Relaxed crystal structures

Co3IrPt2 (P4/mmm), relaxed in r2SCAN:
{"group": "P4/mmm", "cell": {"a": 2.69, "c": 22.037}, "sites": [["Pt", "1c", 0.5, 0.5, 0], ["Co", "2g", 0, 0, 0.0846], ["Ir", "2h", 0.5, 0.5, 0.1659], ["Co", "2g", 0, 0, 0.2469], ["Pt", "2h", 0.5, 0.5, 0.3318], ["Co", "2g", 0, 0, 0.4156], ["Pt", "1d", 0.5, 0.5, 0.5]]}
